Relaxed structures: amorphous La61Al29Ba10 oxynitride with 31% N

A learned potential made each cell by melting and quenching, and DFT then relaxed it at 0 K.

A cell of the glass, with its volume free (Al13Ba4La26N17O37), relaxed in r2SCAN+rVV10:
97
Lattice="11.7737 0 0 0 11.7737 0 0 0 11.7737" pbc="T T T"
N 8.475 7.482 0.087
Al 2.09 10.785 0.117
N 5.274 1.356 0.371
La 0.486 1.686 0.418
O 0.802 6.617 0.398
N 0.25 10.888 0.439
Al 3.471 1.201 0.528
O 9.653 2.115 0.517
N 5.21 4.94 0.475
O 8.594 10.493 0.708
La 10.471 8.933 0.786
Al 1.984 7.849 0.918
Ba 6.021 10.765 1.043
La 5.811 7.086 1.068
N 8.401 4.784 1.187
La 6.548 3.232 1.297
O 11.375 4.105 1.37
N 2.596 2.492 1.544
O 3.486 7.166 1.509
Al 9.685 3.57 1.57
Al 8.781 6.511 1.621
O 3.072 11.401 1.565
Al 0.086 5.763 1.779
La 9.441 0.292 2.142
La 3.358 4.674 2.097
O 10.453 6.752 2.241
O 1.229 8.517 2.403
O 11.682 1.096 2.592
O 7.675 7.221 2.864
O 1.292 5.59 3.041
O 10.402 10.006 3.085
La 0.879 10.803 3.1
O 9.232 2.86 3.159
O 7.448 11.753 3.385
La 3.879 1.119 3.7
O 5.673 3.116 3.713
La 0.826 2.968 3.866
N 4.698 5.804 3.944
La 2.998 7.541 3.868
Ba 8.346 9.34 4.314
La 7.115 5.534 4.465
La 11.347 7.33 4.53
O 2.004 0.443 4.65
O 3.685 9.61 4.661
N 3.004 3.2 4.76
Al 9.764 3.497 4.758
Al 4.556 4.17 4.849
O 10.775 4.97 4.822
La 7.204 1.671 4.943
O 10.92 2.302 5.323
O 1.584 7.391 5.733
N 8.292 3.799 5.78
O 5.164 0.871 5.861
N 9.732 7.714 6.151
La 5.269 8.715 6.191
O 0.072 10.04 6.206
N 6.887 6.806 6.394
La 2.283 10.554 6.478
N 5.171 4.249 6.6
Ba 10.83 0.554 6.993
La 3.48 2.307 7.112
O 7.981 1.105 7.219
La 9.923 5.342 7.188
Al 8.176 7.844 7.156
O 7.428 9.491 7.194
La 2.311 5.817 7.34
Al 5.636 5.876 7.347
O 4.292 7.035 7.475
O 1.826 0.802 7.68
La 7.137 3.271 7.842
N 4.296 9.944 7.83
La 6.146 11.499 7.899
La 11.218 8.613 8.051
O 0.14 6.271 8.173
O 2.429 3.797 8.588
O 8.699 7.248 8.744
O 5.201 1.909 8.921
O 6.132 5.367 8.993
N 9.41 3.961 9.096
O 1.073 10.396 9.174
Al 1.499 0.409 9.348
O 2.941 6.238 9.75
La 3.797 8.463 9.658
N 11.471 0.902 9.845
La 9.202 1.721 10.024
N 10.254 9.572 10.032
O 7.015 0.07 10.1
La 4.309 4.389 10.091
Ba 0.505 4.86 10.207
La 7.993 9.179 10.246
Al 11.476 10.845 10.379
Al 5.999 1.489 10.483
La 8.091 5.443 10.457
O 7.066 2.927 10.596
N 2.501 0.542 10.875
O 5.634 8.644 11.094
O 2.454 9.099 11.556

A cell of the glass, with its volume free (Al12Ba5La27N17O38), relaxed in r2SCAN+rVV10:
99
Lattice="11.8258 0 0 0 11.8258 0 0 0 11.8258" pbc="T T T"
O 7.673 11.402 0.22
N 10.528 11.807 0.21
La 6.8 1.997 0.288
N 2.586 5.957 0.253
La 4.362 7.9 0.274
La 10.609 2.581 0.42
N 1.061 2.748 0.474
N 4.318 1.494 0.696
La 7.967 8.977 0.722
Al 1.376 4.535 0.943
N 5.313 4.129 1.083
N 11.495 5.28 1.089
La 4.138 11.11 1.28
Al 9.082 11.737 1.31
Al 3.852 5.24 1.473
O 5.819 9.297 1.523
La 0.925 7.543 1.663
N 9.28 7.186 1.8
O 8.398 1.452 2.01
Al 4.318 2.825 2.023
N 2.72 4.049 2.274
La 7.095 5.554 2.259
O 4.728 6.537 2.301
O 2.963 8.758 2.342
O 1.931 11.431 2.304
Al 10.454 5.933 2.465
O 11.033 1.778 2.736
La 1.488 1.962 2.706
N 8.997 10.477 2.69
O 0.373 9.302 3.117
Al 2.014 9.926 3.261
La 6.892 11.613 3.426
O 4.66 10.825 3.611
O 11.77 6.435 3.674
La 11.069 11.283 3.697
N 4.392 2.205 3.762
O 9.596 5.076 3.786
O 7.016 3.822 3.879
La 5.028 8.291 3.913
La 9.217 2.741 3.973
O 7.071 7.081 3.971
La 8.936 8.483 4.202
O 7.007 9.716 4.725
Al 5.864 2.782 4.767
Ba 2.949 4.526 4.783
Al 11.031 5.346 4.881
O 1.168 0.998 5.01
O 2.316 10.062 4.978
La 3.591 0.312 5.08
N 6.82 1.232 5.339
N 11.817 3.764 5.294
N 10.115 0.905 5.58
O 4.003 6.941 5.662
Al 11.703 1.987 5.781
Ba 1.459 7.774 5.832
O 10.413 9.854 5.758
O 5.156 3.792 6.131
Ba 7.625 5.483 6.056
O 10.685 6.387 6.277
Al 8.381 1.445 6.422
N 8.634 3.205 6.813
Al 9.908 11.24 6.776
La 6.595 10.472 6.857
O 8.095 8.302 7.259
Ba 1.18 11.218 7.284
O 4.2 11.442 7.27
O 0.261 1.888 7.489
N 8.306 11.768 7.509
O 1.953 5.764 7.632
La 0.014 4.541 7.705
La 4.318 5.595 7.705
Ba 5.546 1.923 8.012
La 10.264 8.295 8.041
O 1.562 8.81 8.346
O 10.71 10.719 8.323
O 6.689 5.574 8.546
La 3.724 9.795 9.016
La 8.715 3.46 9.115
O 6.003 9.899 9.068
Al 0.246 1.861 9.233
La 6.923 7.836 9.245
O 11.122 6.328 9.257
O 4.345 3.829 9.394
O 0.98 3.444 9.518
O 4.22 7.455 9.478
O 1.382 0.596 9.791
O 10.414 1.914 9.819
La 1.57 6.954 9.83
N 7.33 1.864 9.906
La 8.894 11.727 9.879
O 8.977 8.443 10.211
La 2.822 2.539 10.765
La 6.069 4.85 10.758
La 9.839 6.273 11.339
O 3.226 9.946 11.254
O 0.449 8.403 11.422
La 0.617 10.765 11.413
N 8.388 4.332 11.526
O 6.57 7.076 11.591

A cell of the glass, with its volume free (Al13Ba4La26N17O37), relaxed in r2SCAN+rVV10:
97
Lattice="11.7047 0 0 0 11.7047 0 0 0 11.7047" pbc="T T T"
Ba 5.678 1.155 0.072
La 9.16 11.537 0.29
Al 0.392 5.642 0.524
O 6.389 6.786 0.506
La 2.73 2.905 0.604
La 11.478 8.653 0.822
O 0.156 10.921 0.773
N 6.913 3.466 0.908
O 8.79 8.93 0.927
Al 11.469 2.462 1.127
La 6.076 9.03 1.143
O 11.201 4.277 1.309
N 1.306 7.008 1.386
N 9.902 1.702 1.667
Ba 2.805 10.706 1.844
N 7.463 11.629 1.782
O 3.76 1.37 1.978
La 5.778 5.109 2.194
O 3.47 4.521 2.356
O 4.389 7.475 2.38
O 0.814 2.217 2.527
Al 8.922 8.776 2.713
La 7.839 2.048 2.922
O 9.482 7.113 3.042
O 5.134 10.395 2.967
O 10.454 9.628 3.056
La 11.148 0.176 3.258
La 2.425 6.573 3.284
Al 6.808 10.989 3.395
N 7.488 9.224 3.771
La 2.883 2.302 3.903
La 11.1 3.809 3.859
O 6.966 4.046 3.935
O 1.745 8.904 3.863
O 1.619 0.13 4.447
O 0.448 5.891 4.499
La 4.868 8.674 4.476
La 8.015 6.118 4.61
N 7.03 0.559 4.711
La 11.119 8.026 4.79
O 5.811 6.642 4.925
N 10.077 1.549 5.071
Al 1.776 10.179 5.099
O 1.008 3.142 5.368
O 4.322 2.231 5.482
Al 7.933 9.191 5.615
O 9.55 4.422 5.715
Al 8.514 0.543 5.795
O 3.327 9.921 5.891
La 6.319 3.108 6.127
N 9.03 7.738 6.084
O 8.815 10.574 6.346
N 0.467 9.926 6.373
Al 9.603 2.802 6.476
O 6.345 9.229 6.452
Ba 4.835 0.064 6.636
La 1.153 5.229 6.609
La 0.445 1.106 6.731
N 3.154 6.676 7.011
N 8.242 1.722 7.228
La 5.663 7.002 7.304
N 6.879 5.089 7.432
La 2.322 8.786 7.806
La 9.221 5.878 7.862
N 11.553 6.832 7.861
La 10.41 9.425 7.899
N 10.701 2.864 7.981
O 5.03 2.448 8.124
O 2.049 1.538 8.487
O 2.538 4.22 8.474
O 10.599 0.066 8.661
Al 9.429 1.509 8.729
Al 3.158 5.881 8.679
O 4.232 9.805 8.748
Ba 7.153 10.39 8.737
Al 3.418 2.645 8.809
O 8.492 8.218 9.175
La 6.165 4.103 9.544
O 4.692 5.958 9.514
Al 0.302 7.239 9.622
La 0.425 3.753 9.676
O 2.108 6.948 9.664
O 0.313 9.068 9.83
O 8.321 5.037 9.952
La 0.942 11.684 10.301
N 8.523 1.471 10.357
O 4.016 2.959 10.457
Al 4.224 10.163 10.453
O 5.938 10.415 10.911
N 11 6.48 10.984
O 3.163 11.48 10.955
La 8.508 7.041 11.117
N 0.538 2.117 11.232
O 1.766 4.852 11.414
La 8.932 3.439 11.568
La 3.477 6.712 11.694
O 3.858 8.923 11.653

A cell of the glass, with its volume free (Al13Ba4La28N17O40), relaxed in r2SCAN+rVV10:
102
Lattice="11.8573 0 0 0 11.8573 0 0 0 11.8573" pbc="T T T"
O 7.91 7.365 0.201
Al 3.942 5.074 0.548
La 7.686 9.888 0.613
La 6.472 2.322 0.808
O 2.676 9.438 0.827
O 10.046 11.303 0.782
La 9.056 5.454 0.983
O 0.744 1.349 1.117
O 11.354 5.934 1.31
La 2.725 2.23 1.378
La 4.394 10.9 1.519
O 4.788 3.927 1.623
N 3.326 6.408 1.628
La 10.479 1.81 1.711
La 5.866 7.135 1.941
O 8.298 3.313 1.982
La 1.494 7.823 1.993
O 0.122 9.747 2.178
Al 10.437 10.569 2.407
O 6.043 0.864 2.64
O 6.018 9.325 2.662
O 8.949 9.657 2.729
O 7.922 6.215 2.897
N 3.107 0.468 3.387
O 2.103 3.394 3.454
N 10.683 0.024 3.719
O 10.507 3.234 3.741
Ba 0.11 5.181 3.689
La 4.021 4.888 3.761
Al 4.873 0.848 3.971
O 2.667 8.838 4.011
O 5.085 6.951 4.055
La 8.24 4.075 4.215
La 1.262 10.828 4.208
La 7.959 11.761 4.27
Al 2.618 2.008 4.439
La 8.502 8.004 4.445
O 4.377 2.43 4.674
La 4.948 9.164 4.809
O 2.272 6.022 5.011
N 5.7 11.559 5.115
O 6.11 4.543 5.206
O 9.81 6.107 5.336
Al 2.013 7.763 5.307
N 0.235 8.284 5.347
La 10.908 1.747 5.418
O 8.731 10.102 5.635
N 8.275 2.069 5.715
N 1.585 1.93 5.912
O 6.72 7.958 5.977
Al 10.979 7.149 6.25
La 5.681 2.805 6.67
O 3.175 8.009 6.731
N 1.514 10.906 6.708
La 1.611 4.27 6.819
La 5.369 6.176 6.759
La 10.851 10.149 6.822
Al 5.443 11.69 6.873
Al 2.325 0.718 7.07
O 11.111 3.378 7.135
O 0.138 6.019 7.185
O 4.128 0.925 7.346
O 3.886 4.178 7.4
Al 8.428 1.426 7.459
O 5.102 10.108 7.486
O 9.919 0.433 7.699
N 10.142 8.024 7.673
O 6.923 0.382 7.772
La 9.563 5.019 7.757
Ba 7.65 9.432 7.851
Al 4.018 8.9 8.021
N 6.885 5.043 8.288
La 1.017 7.822 8.447
Al 1.59 10.819 8.577
N 8.596 2.655 8.884
O 5.01 7.699 8.86
N 1.83 0.753 8.966
La 11.59 2.014 8.959
O 1.286 3.744 9.138
O 2.832 9.575 9.14
O 0.103 10.053 9.191
Al 7.022 3.534 9.37
O 5.637 2.49 9.49
La 3.328 2.669 9.594
N 10.013 5.265 10.14
La 6.812 6.555 10.101
La 5.393 11.743 10.129
O 8.547 9.824 10.28
La 9.131 0.285 10.417
Al 9.302 3.556 10.417
Ba 10.306 8.079 10.469
N 1.334 7.169 10.572
O 7.605 4.054 11.035
La 0.545 5.049 11.099
La 3.57 8.007 11.065
N 10.409 2.352 11.191
O 5.098 6.019 11.436
N 7.192 0.312 11.533
O 2.81 4.031 11.537
O 5.394 9.655 11.535
Ba 0.875 11.053 11.736
N 4.068 0.809 11.803

A cell of the glass, with its volume free (Al12Ba5La27N17O38), relaxed in r2SCAN+rVV10:
99
Lattice="11.8476 0 0 0 11.8476 0 0 0 11.8476" pbc="T T T"
O 8.849 4.964 0.207
O 8.706 11.643 0.171
La 0.268 8.385 0.29
N 5.821 4.978 0.406
O 11.679 1.289 0.456
O 3.49 0.956 0.585
N 0.513 5.073 0.816
Al 7.382 4.257 0.928
Ba 7.935 9.309 1.029
O 10.013 7.592 1.075
O 11.145 10.456 1.141
N 7.601 2.444 1.305
O 3.731 7.185 1.31
La 1.378 11.454 1.561
La 0.802 2.964 2.143
La 4.215 9.484 2.059
La 9.617 0.409 2.287
La 10.267 5.627 2.28
N 10.297 3.165 2.449
O 3.148 4.008 2.434
La 5.498 6.169 2.429
N 1.666 9.209 2.526
La 4.851 1.526 2.593
La 2.035 6.134 2.636
O 6.24 8.301 2.673
Al 8.489 3.052 2.826
O 7.691 4.747 2.801
O 5.436 11.3 2.881
O 2.501 1.177 3.39
O 8.667 10.405 3.368
O 11.698 0.421 3.552
Ba 10.955 9.258 3.757
N 0.712 4.506 4.132
Al 2.174 9.098 4.295
N 8.39 2.222 4.401
O 10.812 6.694 4.381
Al 1.349 0.511 4.547
O 4.327 5.792 4.576
La 6.556 10.032 4.575
O 4.958 2.555 4.672
N 4.002 9.028 4.72
La 2.818 3.404 4.946
N 1.777 7.33 4.891
La 6.529 4.126 5.096
O 1.573 10.653 5.107
La 10.864 2.833 5.151
Al 0.451 6.046 5.263
Al 3.634 7.274 5.336
Al 7.945 1.329 5.907
N 0.973 1.685 5.893
Ba 8.993 7.188 6.074
O 6.822 11.842 6.159
O 7.014 8.783 6.535
O 9.482 0.948 6.788
O 7.144 2.655 6.816
O 7.09 5.529 6.754
O 10.413 9.278 6.832
La 11.694 11.184 6.866
N 0.434 5.663 7.105
O 3.858 7.284 7.102
La 3.451 10.003 7.132
O 3.41 3.41 7.253
O 10.401 3.385 7.616
La 5.156 1.737 7.805
O 1.396 9.692 7.866
Ba 8.237 10.494 7.978
La 6.08 7.304 8.113
Al 10.997 4.974 8.198
La 2.737 5.453 8.191
N 3.248 0.427 8.34
Al 10.086 1.712 8.323
La 1.567 2.057 8.268
O 9.702 6.212 8.317
La 0.049 7.986 8.376
La 7.989 4.011 8.487
N 11.501 0.651 8.789
O 4.561 9.218 9.162
N 5.915 3.157 9.695
O 7.174 5.785 9.688
O 6.055 11.501 9.668
N 9.018 1.979 9.793
O 4.477 5.915 9.781
N 7.423 8.681 9.863
O 1.821 4.012 9.955
O 11.114 4.793 9.98
Al 6.007 9.764 10.13
N 1.416 6.933 10.241
O 10.772 8.957 10.252
Al 5.83 4.904 10.413
La 9.007 7.007 10.518
La 3.605 11.438 10.523
Al 0.8 5.268 10.81
La 10.66 11.398 10.801
La 3.542 7.776 10.869
La 7.134 1.314 11.04
La 10.277 3.144 11.538
O 2.079 10.006 11.538
O 5.204 9.746 11.72
Ba 3.535 3.528 11.754

A cell of the glass, with its volume free (Al13Ba4La26N17O37), relaxed in r2SCAN+rVV10:
97
Lattice="11.7176 0 0 0 11.7176 0 0 0 11.7176" pbc="T T T"
O 0.398 3.325 0.019
O 5.725 5.168 0.105
N 10.492 9.048 0.336
La 8.588 10.455 0.309
La 4.19 3.219 0.633
O 10.978 5.979 0.92
La 1.187 9.455 0.945
N 9.621 0.865 0.984
O 6.174 10.599 0.951
O 7.371 7.185 1.248
La 4.903 8.549 1.287
La 1.501 5.216 1.357
La 7.64 2.006 1.726
O 8.546 4.088 1.664
O 0.521 11.648 1.686
O 4.768 1.192 1.815
O 2.573 7.487 1.834
La 9.682 7.698 2.178
Al 5.407 11.349 2.36
Al 10.703 0.534 2.453
O 8.431 9.547 2.505
N 3.003 3.686 2.657
La 6.667 5.404 2.653
O 0.282 8.469 2.949
Ba 2.236 1.118 3.122
N 4.157 10.261 3.06
O 6.722 0.245 3.401
O 11.317 1.949 3.429
Al 1.72 7.521 3.38
O 5.063 7.477 3.603
O 6.807 3.261 3.725
O 1.179 5.914 3.847
Ba 10.554 4.32 3.864
N 10.184 11.38 4.009
N 8.018 6.26 4.233
Al 4.172 8.906 4.254
La 5.273 1.789 4.538
La 8.142 10.486 4.477
O 2.495 8.412 4.682
La 0.193 9.938 4.799
La 2.735 4.427 4.859
Al 10.757 1.153 5.008
O 10.127 8.39 5.437
Al 9.088 6.846 5.561
O 4.889 4.772 5.828
La 5.999 6.976 5.768
N 9.526 2.212 5.886
La 7.743 3.653 5.944
O 4.967 9.172 5.855
N 0.506 0.472 5.978
N 3.393 1.682 5.982
O 0.968 3.411 6.037
N 9.869 5.377 6.376
Al 1.649 1.811 6.521
N 6.35 1.694 6.694
N 7.958 7.777 6.854
O 1.088 9.518 6.947
La 3.235 10.445 6.901
Ba 0.77 6.925 6.995
Al 9.371 8.905 7.045
O 9.098 10.631 7.058
Al 4.635 1.718 7.473
La 10.791 3.269 7.602
Al 4.451 4.847 7.576
N 2.867 5.615 8.066
La 11.502 11.038 8.141
La 8.151 0.872 8.158
O 5.867 5.754 8.214
O 1.501 1.861 8.341
O 4.553 3.272 8.412
O 8.351 3.524 8.439
La 8.931 6.069 8.427
O 10.38 8.389 8.375
N 4.139 0.309 8.594
Ba 6.273 9.199 8.594
O 3.638 9.079 8.729
O 10.374 1.187 9.213
Al 2.569 0.852 9.401
N 11.125 5.109 9.376
La 1.71 4.006 9.527
La 6.484 3.89 9.765
La 3.678 6.877 9.919
N 1.456 11.154 9.868
O 7.252 11.18 9.872
Al 2.547 9.661 10.031
La 11.215 7.469 10.434
N 1.641 8.113 10.539
O 8.112 5.687 10.579
O 5.873 7.791 10.716
O 2.939 1.856 10.825
La 5.167 0.125 10.89
O 2.879 4.993 11.228
La 11.704 1.09 11.284
O 6.378 2.194 11.347
La 9.98 4.269 11.489
Al 6.841 6.521 11.451
O 3.614 9.932 11.466
